Relaxed structures from a DFT study of an In dangling bond (backed by two P and one O) near the interface of Al2O3 on In-terminated InP(001)

They can include metastable forms and reference structures, such as a clean host or a free molecule. Learned potentials proposed many of the starting structures, and made any amorphous part.

A reaction's end (Al58H3In56O99P48, net moment 1 μB), relaxed in r2SCAN:
264
Lattice="11.8136 0 0 0 11.8136 0 0.3338 0.4991 31.6408" pbc="T T T"
In 9.011 3.018 0.08
In 11.492 6.218 0.161
O 7.753 10.852 0.179
In 0.318 11.778 0.229
In 2.659 3.061 0.322
In 5.878 0.183 0.405
In 8.724 9.138 0.829
In 2.918 9.048 0.992
P 4.436 4.616 1.436
P 10.207 4.585 1.691
P 1.311 7.377 1.817
P 7.187 7.393 1.786
P 1.36 1.581 1.907
P 7.295 1.705 1.9
P 10.479 10.614 1.888
P 4.531 10.565 2.06
In 2.978 5.968 3.142
In 11.683 3.133 3.229
In 5.758 3.252 3.199
In 8.758 6.024 3.242
In 8.883 0.213 3.25
In 11.797 9.014 3.326
In 2.918 0.213 3.378
In 5.878 8.916 3.402
P 1.466 4.554 4.669
P 10.282 7.499 4.715
P 7.423 10.479 4.722
P 4.427 1.709 4.765
P 10.277 1.689 4.794
P 7.295 4.596 4.758
P 4.327 7.46 4.765
P 1.468 10.482 4.804
In 5.924 0.168 6.175
In 11.784 0.185 6.216
In 2.913 3.135 6.231
In 8.791 3.142 6.243
In 11.821 6.058 6.164
In 8.869 9.015 6.219
In 5.869 6.074 6.254
In 2.931 9.007 6.256
P 7.355 1.637 7.714
P 1.455 1.651 7.703
P 4.395 4.597 7.716
P 10.326 4.614 7.674
P 1.442 7.535 7.701
P 7.364 7.57 7.696
P 4.436 10.515 7.675
P 10.326 10.507 7.696
In 2.957 0.181 9.157
In 8.863 0.177 9.173
In 5.893 3.137 9.178
In 11.796 3.141 9.165
In 2.941 6.089 9.177
In 8.871 6.107 9.153
In 11.801 9.04 9.168
In 5.904 9.058 9.173
P 4.419 1.667 10.648
P 1.447 4.638 10.644
P 7.393 4.635 10.627
P 4.441 7.554 10.642
P 1.458 10.533 10.633
P 10.344 1.654 10.652
P 10.343 7.564 10.658
P 7.388 10.522 10.653
In 5.946 0.233 12.11
In 2.943 3.175 12.09
In 8.892 3.183 12.093
In 5.948 6.113 12.138
In 2.929 9.028 12.064
In 8.869 9.044 12.119
In 11.818 6.106 12.162
In 11.819 12.003 12.155
P 4.428 10.511 13.474
P 1.46 1.749 13.587
P 7.425 1.74 13.57
P 4.443 4.623 13.576
P 10.358 4.611 13.64
P 1.48 7.61 13.627
P 7.459 7.553 13.642
P 10.31 10.52 13.618
In 3.007 12.044 14.9
In 2.978 6.099 15.043
In 5.968 9.153 14.961
In 8.894 0.282 15.065
In 5.913 3.16 15.069
In 11.741 9.011 15.12
In 11.818 3.171 15.178
In 8.921 6.053 15.173
P 4.61 1.454 16.445
P 4.591 7.569 16.43
P 1.386 10.728 16.361
P 7.258 10.754 16.46
P 7.394 4.561 16.641
P 1.541 4.687 16.589
P 10.384 1.629 16.661
P 10.463 7.433 16.739
In 2.962 9.117 17.429
In 8.808 9.122 17.54
In 3.034 2.934 17.652
In 6.31 6.442 17.958
In 0.326 0.425 18.177
In 8.825 2.989 18.161
O 1.478 7.952 18.342
In 6.03 0.35 18.45
In 0.448 6.17 18.443
O 7.278 8.12 18.6
O 1.491 2.03 18.78
O 7.757 1.405 19.142
O 4.429 3.322 19.142
H 9.605 4.071 19.264
O 2.652 10.16 19.282
O 8.598 10.257 19.351
O 3.363 6.001 19.646
O 4.293 0.692 19.747
Al 1.286 9.007 19.722
O 5.606 10.258 19.798
O 0.676 4.609 19.898
Al 7.114 9.312 19.914
Al 4.578 4.829 19.983
O 6.059 5.826 19.962
O 11.391 9.357 19.963
O 11.522 11.799 20.105
Al 1.092 2.929 20.231
Al 10.072 10.679 20.316
Al 3.946 10.854 20.302
O 11.704 6.965 20.613
Al 4.352 2.24 20.736
Al 7.928 1.434 20.953
O 11.377 2.486 21
O 6.221 2.194 21.12
Al 3.057 6.819 21.119
O 2.236 8.339 21.074
O 2.569 2.947 21.214
O 9.494 0.473 21.327
Al 0.414 5.514 21.381
O 7.131 8.256 21.383
Al 6.173 6.733 21.525
Al 10.937 8.36 21.482
O 4.723 4.031 21.575
O 9.544 9.571 21.6
O 8.5 3.082 21.688
Al 11.344 0.817 21.787
O 3.15 10.662 21.962
Al 10.226 3.282 22.128
Al 6.666 3.698 22.113
O 2.08 5.664 22.113
O 4.508 6.928 22.116
O 7.27 11.978 22.147
O 4.24 1.184 22.337
O 10.894 4.911 22.389
O 1.212 0.928 22.538
O 6.891 5.464 22.546
Al 3.037 4.093 22.574
O 9.836 7.411 22.62
Al 2.131 9.271 22.597
Al 8.446 8.599 22.678
O 0.312 9.087 22.659
Al 5.915 1.095 22.813
Al 8.919 11.553 23.014
Al 2.82 12.137 22.991
O 10.815 11.498 23.203
O 10.936 2.336 23.451
O 6.457 2.707 23.567
Al 10.221 6.049 23.636
O 1.584 3.747 23.752
O 2.86 8.131 23.764
Al 0.997 2.065 23.94
O 4.119 4.773 23.853
O 8.524 10.015 23.859
Al 3.798 6.593 23.953
O 7.594 7.74 24.025
Al 11.747 10.256 23.964
O 8.777 1.141 24.171
Al 7.199 6.053 24.239
O 1.769 10.37 24.208
O 8.908 5.225 24.438
O 2.764 1.242 24.534
O 6.092 0.475 24.589
O 11.693 6.393 24.583
Al 7.273 1.78 24.808
O 5.299 6.885 24.829
Al 1.154 5.132 24.853
Al 10.25 1.681 25.105
Al 2.389 9.011 25.228
Al 5.024 4.572 25.349
Al 8.161 8.995 25.295
O 12.038 1.446 25.398
O 6.759 4.794 25.406
O 2.589 5.993 25.361
O 10.982 9.608 25.408
O 6.355 9.61 25.578
O 9.435 7.638 25.752
Al 8.494 4.173 25.898
Al 11.352 7.803 25.862
Al 3.693 1.416 26.032
O 10.193 3.36 25.99
Al 5.407 8.2 26.032
O 4.618 2.981 26.094
Al 6.069 11.279 26.058
O 7.798 2.545 26.247
O 3.726 8.793 26.334
O 1.032 4.322 26.44
O 1.235 8.361 26.367
O 9.729 0.514 26.513
O 4.556 11.843 26.759
O 8.588 9.773 26.902
Al 10.265 10.56 26.888
Al 0.754 1.004 26.974
O 4.514 5.366 26.962
Al 2.627 5.145 27.105
Al 11.415 3.635 27.25
O 11.09 6.584 27.198
Al 9.322 6.702 27.238
O 6.576 7.493 27.219
O 12.066 11.206 27.233
O 2.392 1.478 27.282
O 8.641 5.107 27.429
O 6.935 12.137 27.388
Al 8.427 1.329 27.601
Al 2.607 8.135 27.729
Al 4.84 3.69 27.84
O 11.593 2.038 28.052
O 1.939 6.473 28.084
Al 5.568 6.369 28.235
O 3.102 3.851 28.309
Al 7.677 8.927 28.273
O 10.815 9.476 28.44
Al 12.102 6.191 28.549
O 4.167 7.585 28.507
Al 5.396 12.217 28.524
O 4.895 2.129 28.6
O 6.171 4.664 28.616
O 6.099 9.716 28.626
O 8.631 2.744 28.722
O 8.848 7.535 28.664
O 11.706 4.483 28.826
O 2.024 9.577 28.836
Al 0.429 10.401 28.763
Al 3.085 2.007 28.868
Al 7.9 4.299 28.892
O 9.225 12.182 29.084
Al 10.697 1.272 29.415
O 3.681 12.021 29.366
Al 5.172 8.588 29.562
Al 10.03 8.427 29.695
O 11.523 7.182 29.806
O 8.494 9.612 29.8
O 6.113 7.116 29.915
O 11.856 11.765 29.888
Al 3.017 10.558 29.982
O 6.441 12.083 29.991
Al 8.03 11.285 30.054
O 1.981 2.39 30.224
Al 0.624 3.56 30.188
O 8.124 4.86 30.6
O 11.053 2.491 30.713
O 4.162 9.409 30.7
H 4.048 1.346 31.025
O 1.251 4.793 31.272
H 8.514 1.933 31.528
O 10.287 8.36 31.461
O 2.098 10.848 31.45
O 4.494 1.979 31.613
In 6.753 6.168 31.614

A reaction's end (Al58H3In56O99P48, net moment 1 μB), relaxed in HSE06:
264
Lattice="11.8136 0 0 0 11.8136 0 0.3338 0.4991 31.6408" pbc="T T T"
In 0.374 0.093 0.07
O 7.895 10.844 0.082
In 9.048 3.107 0.214
In 11.417 6.399 0.216
In 6.099 0.08 0.45
In 2.527 3.488 0.607
In 2.941 9.124 0.985
In 8.86 9.233 0.963
P 4.465 4.816 1.533
P 7.451 1.803 1.731
P 10.289 4.71 1.765
P 7.227 7.551 1.834
P 1.403 1.641 1.88
P 1.336 7.473 1.852
P 10.596 10.773 1.905
P 4.553 10.665 2.049
In 5.863 3.302 3.106
In 2.987 6.074 3.244
In 8.94 0.332 3.254
In 11.762 3.227 3.281
In 8.777 6.154 3.27
In 2.969 0.328 3.408
In 5.967 9.06 3.437
In 11.84 9.131 3.357
P 4.509 1.822 4.743
P 7.332 4.662 4.739
P 10.324 7.612 4.745
P 10.329 1.787 4.81
P 1.489 4.655 4.753
P 4.381 7.601 4.784
P 1.529 10.585 4.825
P 7.47 10.64 4.764
In 5.957 0.289 6.211
In 11.828 0.273 6.234
In 2.983 3.218 6.238
In 8.827 3.24 6.249
In 5.905 6.152 6.232
In 11.828 6.161 6.213
In 8.898 9.123 6.232
In 2.978 9.105 6.29
P 1.51 1.736 7.708
P 7.4 1.742 7.74
P 4.446 4.687 7.726
P 10.347 4.697 7.703
P 1.48 7.628 7.724
P 7.398 7.647 7.689
P 4.479 10.613 7.699
P 10.366 10.596 7.712
In 2.984 0.256 9.176
In 8.893 0.255 9.184
In 5.927 3.224 9.198
In 11.832 3.213 9.167
In 2.973 6.161 9.183
In 8.885 6.185 9.167
In 5.937 9.124 9.174
In 11.828 9.118 9.185
P 4.473 7.621 10.648
P 1.489 10.601 10.65
P 4.452 1.739 10.656
P 10.381 1.724 10.658
P 1.482 4.701 10.65
P 7.422 4.708 10.651
P 10.369 7.632 10.665
P 7.42 10.584 10.655
In 5.965 0.282 12.107
In 2.963 3.225 12.098
In 8.915 3.234 12.099
In 5.964 6.173 12.149
In 2.951 9.081 12.07
In 8.887 9.099 12.126
In 11.839 0.247 12.161
In 11.839 6.162 12.157
P 4.45 10.56 13.478
P 1.486 1.79 13.597
P 7.448 1.78 13.568
P 4.465 4.669 13.58
P 10.383 4.662 13.635
P 7.478 7.604 13.65
P 1.503 7.654 13.627
P 10.333 10.569 13.619
In 3.02 0.259 14.911
In 2.99 6.13 15.041
In 5.971 9.185 14.964
In 8.899 0.308 15.062
In 5.929 3.192 15.061
In 11.756 9.051 15.113
In 11.828 3.21 15.168
In 8.94 6.091 15.168
P 4.634 1.482 16.441
P 4.597 7.594 16.43
P 1.402 10.75 16.373
P 7.275 10.769 16.464
P 10.39 1.665 16.642
P 7.414 4.586 16.628
P 1.56 4.703 16.586
P 10.488 7.46 16.726
In 2.951 9.115 17.434
In 8.803 9.112 17.528
In 3.038 2.936 17.645
In 6.303 6.436 17.955
In 0.301 0.45 18.162
In 8.814 2.985 18.152
In 6.041 0.34 18.441
O 1.487 7.941 18.359
In 0.472 6.16 18.451
O 7.284 8.103 18.587
O 1.5 2.026 18.765
O 7.761 1.392 19.134
O 4.415 3.3 19.152
H 9.572 4.052 19.28
O 2.688 10.116 19.302
O 8.624 10.21 19.351
O 4.315 0.657 19.74
O 3.355 5.968 19.677
Al 1.316 8.981 19.749
O 5.634 10.236 19.809
O 0.683 4.584 19.896
Al 7.132 9.279 19.913
Al 4.571 4.8 19.999
O 6.042 5.808 19.952
O 11.428 9.333 20.009
O 11.507 11.779 20.075
Al 1.103 2.906 20.226
Al 10.093 10.633 20.321
Al 3.977 10.821 20.313
O 11.71 6.925 20.618
Al 4.358 2.208 20.729
Al 7.941 1.396 20.945
O 11.387 2.449 20.98
O 6.229 2.156 21.113
O 2.251 8.3 21.101
O 2.571 2.909 21.223
Al 3.061 6.778 21.152
O 9.502 0.426 21.329
Al 0.42 5.476 21.383
O 7.137 8.206 21.372
Al 6.173 6.689 21.525
Al 10.953 8.319 21.495
O 4.727 3.989 21.584
O 9.549 9.521 21.601
O 8.509 3.037 21.68
Al 11.342 0.784 21.788
O 3.166 10.618 21.977
Al 10.235 3.236 22.106
Al 6.669 3.646 22.11
O 2.081 5.619 22.135
O 4.516 6.876 22.143
O 7.277 11.933 22.127
O 4.254 1.14 22.317
O 10.902 4.862 22.386
O 1.217 0.874 22.524
O 6.892 5.41 22.532
Al 3.039 4.048 22.586
O 9.844 7.363 22.625
Al 2.14 9.228 22.625
Al 8.447 8.539 22.668
O 0.322 9.026 22.68
Al 5.927 1.047 22.79
Al 8.922 11.488 22.996
Al 2.833 12.108 22.965
O 10.818 11.436 23.201
O 10.947 2.258 23.407
O 6.467 2.646 23.556
Al 10.228 5.998 23.635
O 1.584 3.694 23.762
O 2.861 8.069 23.785
O 8.505 9.951 23.846
Al 1.004 2.008 23.927
O 4.116 4.713 23.877
Al 3.793 6.531 23.972
O 7.573 7.674 24.01
Al 11.746 10.195 23.973
O 8.778 1.087 24.14
Al 7.215 5.979 24.223
O 1.763 10.301 24.227
O 8.905 5.157 24.404
O 2.77 1.206 24.508
O 6.095 0.413 24.572
O 11.695 6.322 24.595
Al 7.277 1.712 24.786
Al 1.161 5.069 24.873
O 5.271 6.802 24.887
Al 10.259 1.606 25.061
Al 2.373 8.945 25.244
Al 8.14 8.925 25.278
O 12.038 1.38 25.374
Al 5.014 4.561 25.393
O 6.761 4.732 25.395
O 2.597 5.917 25.401
O 10.975 9.531 25.408
O 6.321 9.546 25.576
O 9.427 7.554 25.734
O 10.198 3.289 25.931
Al 8.505 4.096 25.85
Al 11.347 7.735 25.867
Al 3.667 1.384 26.018
Al 6.04 11.222 26.04
O 4.612 2.937 26.146
Al 5.374 8.143 26.066
O 7.798 2.472 26.232
O 9.721 0.423 26.448
O 1.226 8.284 26.375
O 3.701 8.75 26.36
O 1.021 4.263 26.455
O 4.546 11.832 26.747
O 8.561 9.694 26.876
Al 10.246 10.482 26.879
Al 0.707 0.954 26.971
O 4.507 5.298 27.035
Al 11.381 3.59 27.234
Al 2.601 5.082 27.153
O 11.088 6.535 27.213
Al 9.324 6.63 27.227
O 6.562 7.438 27.231
O 12.042 11.152 27.226
O 2.358 1.428 27.255
O 8.691 5.008 27.381
O 6.902 12.078 27.379
Al 8.434 1.207 27.527
Al 2.574 8.075 27.749
Al 4.831 3.624 27.88
O 11.542 1.996 28.025
O 1.906 6.412 28.129
Al 7.623 8.833 28.232
O 3.082 3.767 28.348
Al 5.591 6.293 28.269
O 10.778 9.435 28.431
O 4.148 7.522 28.509
Al 5.37 12.126 28.525
O 6.243 4.55 28.591
Al 12.063 6.136 28.593
O 8.827 7.457 28.64
O 6.047 9.669 28.6
O 4.876 2.088 28.745
O 8.805 2.598 28.662
Al 8.005 4.155 28.825
O 11.685 4.419 28.823
Al 0.362 10.398 28.785
Al 2.993 1.923 28.864
O 1.954 9.529 28.853
O 9.177 12.048 28.987
O 3.655 11.945 29.303
Al 10.52 1.326 29.362
Al 5.151 8.524 29.561
Al 9.965 8.407 29.674
O 8.414 9.507 29.745
O 11.438 7.118 29.838
O 6.108 7.057 29.904
O 11.728 11.779 29.862
Al 2.992 10.5 29.95
Al 8.011 11.177 29.981
O 6.428 12.018 30.011
O 1.82 2.203 30.181
Al 0.579 3.483 30.187
H 4.896 2.221 30.405
O 8.327 4.725 30.464
O 10.921 2.487 30.739
O 4.133 9.363 30.688
O 1.221 4.75 31.229
H 3.931 1.457 31.32
O 4.615 2.142 31.366
O 10.309 8.485 31.433
O 2.117 10.902 31.416
In 6.988 6.149 31.563

A reaction's end (Al58H3In56O99P48, net moment 1 μB), relaxed in HSE06:
264
Lattice="11.8136 0 0 0 11.8136 0 0.3338 0.4991 31.6408" pbc="T T T"
In 0.505 0.148 0.019
In 6.436 5.707 0.001
O 7.65 10.878 0.115
In 5.59 11.752 0.128
In 9.044 3.137 0.159
In 11.423 6.395 0.191
In 2.601 3.346 0.381
In 8.777 9.284 0.834
In 2.877 9.067 0.972
H 6.712 1.295 1.205
P 4.513 4.678 1.537
P 10.32 4.696 1.729
P 7.297 7.451 1.776
P 10.592 10.734 1.814
P 1.464 1.653 1.877
P 1.327 7.396 1.852
P 7.706 1.98 1.996
P 4.491 10.529 2.099
In 11.787 3.185 3.239
In 3.038 6.044 3.213
In 9.051 0.215 3.316
In 5.895 3.31 3.251
In 8.844 6.1 3.277
In 11.819 9.105 3.306
In 2.962 0.279 3.396
In 5.947 8.923 3.388
P 1.532 4.609 4.707
P 10.349 7.584 4.741
P 7.471 10.53 4.705
P 4.519 1.752 4.754
P 10.383 1.759 4.83
P 7.381 4.684 4.806
P 4.398 7.526 4.808
P 1.509 10.545 4.808
In 5.988 0.21 6.189
In 2.999 3.177 6.235
In 11.875 6.121 6.185
In 8.911 9.079 6.233
In 11.859 0.239 6.258
In 8.866 3.197 6.267
In 5.927 6.131 6.298
In 2.978 9.078 6.265
P 1.535 1.706 7.72
P 7.416 1.686 7.719
P 4.454 4.64 7.737
P 10.387 4.672 7.694
P 1.501 7.594 7.712
P 7.421 7.631 7.72
P 4.49 10.569 7.687
P 10.374 10.563 7.708
In 3.013 0.224 9.179
In 8.909 0.223 9.19
In 5.946 3.172 9.193
In 11.855 3.187 9.175
In 2.987 6.132 9.187
In 8.918 6.152 9.171
In 5.947 9.105 9.191
In 11.843 9.084 9.178
P 7.437 4.675 10.636
P 4.482 7.596 10.65
P 1.502 10.574 10.639
P 4.469 1.709 10.662
P 10.393 1.701 10.655
P 1.496 4.681 10.656
P 10.387 7.609 10.668
P 7.431 10.567 10.664
In 5.981 0.264 12.124
In 2.98 3.205 12.102
In 8.928 3.213 12.101
In 5.981 6.145 12.144
In 2.962 9.061 12.073
In 8.901 9.078 12.129
In 11.855 0.225 12.159
In 11.854 6.142 12.168
P 4.456 10.543 13.48
P 1.494 1.776 13.594
P 7.457 1.77 13.575
P 10.389 4.647 13.636
P 4.476 4.655 13.58
P 1.511 7.642 13.631
P 7.485 7.586 13.644
P 10.344 10.555 13.617
In 3.029 0.248 14.914
In 3 6.12 15.044
In 5.983 9.173 14.966
In 8.91 0.295 15.065
In 5.937 3.184 15.072
In 11.765 9.043 15.12
In 11.837 3.199 15.171
In 8.949 6.083 15.17
P 4.631 1.48 16.446
P 4.601 7.591 16.43
P 1.408 10.747 16.375
P 7.275 10.769 16.461
P 10.395 1.656 16.642
P 7.42 4.588 16.629
P 1.558 4.705 16.584
P 10.488 7.46 16.728
In 2.96 9.117 17.443
In 8.808 9.12 17.535
In 3.03 2.937 17.647
In 6.312 6.444 17.955
In 0.307 0.447 18.171
In 8.823 2.986 18.152
O 1.479 7.959 18.356
In 6.034 0.35 18.456
In 0.475 6.171 18.458
O 7.279 8.12 18.585
O 1.483 2.041 18.764
O 7.762 1.401 19.127
O 4.407 3.319 19.14
H 9.589 4.059 19.265
O 2.681 10.136 19.299
O 8.618 10.231 19.347
O 4.3 0.679 19.741
O 3.329 5.982 19.661
Al 1.302 9.006 19.743
O 5.625 10.262 19.802
O 0.651 4.594 19.894
O 6.024 5.828 19.943
Al 7.125 9.3 19.911
Al 4.553 4.819 19.99
O 11.414 9.348 19.998
O 11.514 11.792 20.085
Al 1.082 2.918 20.228
Al 10.086 10.655 20.325
Al 3.961 10.847 20.321
O 11.69 6.939 20.608
Al 4.344 2.233 20.73
Al 7.941 1.413 20.94
O 11.378 2.463 21.003
O 6.221 2.17 21.098
Al 3.035 6.799 21.134
O 2.234 8.327 21.095
O 2.556 2.932 21.21
O 9.504 0.441 21.327
Al 0.389 5.489 21.383
O 7.123 8.225 21.365
Al 6.156 6.71 21.519
Al 10.94 8.333 21.492
O 4.716 4.001 21.566
O 9.536 9.531 21.592
O 8.504 3.051 21.674
Al 11.343 0.797 21.804
O 3.151 10.649 21.983
Al 10.224 3.244 22.134
Al 6.658 3.661 22.102
O 2.054 5.642 22.116
O 4.495 6.908 22.115
O 7.276 11.949 22.105
O 4.236 1.172 22.322
O 10.878 4.879 22.396
O 6.879 5.427 22.52
O 1.207 0.9 22.551
Al 3.007 4.07 22.575
O 9.833 7.378 22.625
Al 2.124 9.257 22.621
Al 8.435 8.554 22.663
O 0.308 9.044 22.675
Al 5.92 1.068 22.767
Al 8.914 11.508 22.998
Al 2.824 12.139 22.996
O 10.812 11.448 23.199
O 10.932 2.279 23.445
O 6.467 2.66 23.541
Al 10.203 6.015 23.647
O 1.561 3.717 23.758
O 4.088 4.763 23.826
O 2.846 8.098 23.775
O 8.497 9.966 23.84
Al 3.763 6.561 23.945
Al 0.996 2.026 23.969
O 7.563 7.685 23.998
Al 11.734 10.208 23.974
O 8.776 1.094 24.15
Al 7.198 5.993 24.216
O 1.747 10.316 24.23
O 8.882 5.178 24.428
O 6.094 0.41 24.504
O 2.732 1.226 24.548
O 11.668 6.344 24.605
Al 7.264 1.715 24.776
Al 1.138 5.09 24.872
O 5.251 6.808 24.856
Al 10.235 1.639 25.107
Al 2.361 8.958 25.245
Al 8.131 8.939 25.272
O 12.024 1.453 25.441
Al 4.968 4.626 25.351
O 6.723 4.761 25.393
O 2.573 5.939 25.384
O 10.956 9.559 25.412
O 6.314 9.529 25.549
O 9.396 7.575 25.74
Al 8.449 4.128 25.89
Al 11.317 7.759 25.875
Al 6.019 11.216 25.949
O 10.148 3.329 25.972
Al 3.625 1.429 26.085
O 4.515 3.019 26.052
Al 5.368 8.133 26.052
O 7.764 2.498 26.211
O 1.203 8.308 26.375
O 3.69 8.725 26.358
O 9.69 0.466 26.484
O 0.997 4.283 26.459
O 4.508 11.785 26.651
O 8.556 9.71 26.877
Al 10.231 10.527 26.873
Al 0.747 1.003 27.029
O 4.467 5.344 27.001
Al 11.363 3.595 27.233
Al 2.581 5.084 27.154
O 11.041 6.557 27.215
Al 9.275 6.652 27.236
O 6.527 7.42 27.236
O 12.032 11.198 27.241
O 6.899 12.06 27.257
O 2.378 1.468 27.37
O 8.596 5.053 27.435
Al 8.361 1.274 27.552
Al 2.558 8.077 27.741
Al 4.78 3.643 27.802
O 11.489 2.01 28.05
O 1.876 6.425 28.112
Al 7.627 8.872 28.235
Al 5.512 6.31 28.265
O 4.913 2.042 28.425
O 3.076 3.819 28.384
O 10.78 9.441 28.41
Al 5.337 12.134 28.365
O 4.107 7.525 28.546
O 6.109 4.604 28.646
Al 12.038 6.148 28.571
O 6.043 9.628 28.578
O 8.511 2.664 28.718
O 8.803 7.493 28.659
O 11.619 4.445 28.814
O 1.971 9.533 28.843
Al 0.377 10.383 28.764
Al 7.841 4.236 28.89
O 9.162 12.131 29.024
Al 3.137 1.982 29.086
O 3.71 11.939 29.313
Al 10.603 1.235 29.4
Al 5.135 8.536 29.556
Al 9.973 8.429 29.664
O 11.434 7.133 29.826
O 8.441 9.569 29.762
O 6.404 11.967 29.802
O 6.064 7.067 29.943
Al 3.016 10.512 29.935
O 11.72 11.706 29.902
Al 7.996 11.237 29.991
O 1.623 2.115 30.134
Al 0.511 3.481 30.15
H 4.918 2.938 30.502
O 8.073 4.795 30.623
O 10.834 2.506 30.712
O 4.041 2.628 30.739
O 4.157 9.384 30.706
O 1.214 4.711 31.199
O 10.295 8.483 31.428
O 2.108 10.856 31.398
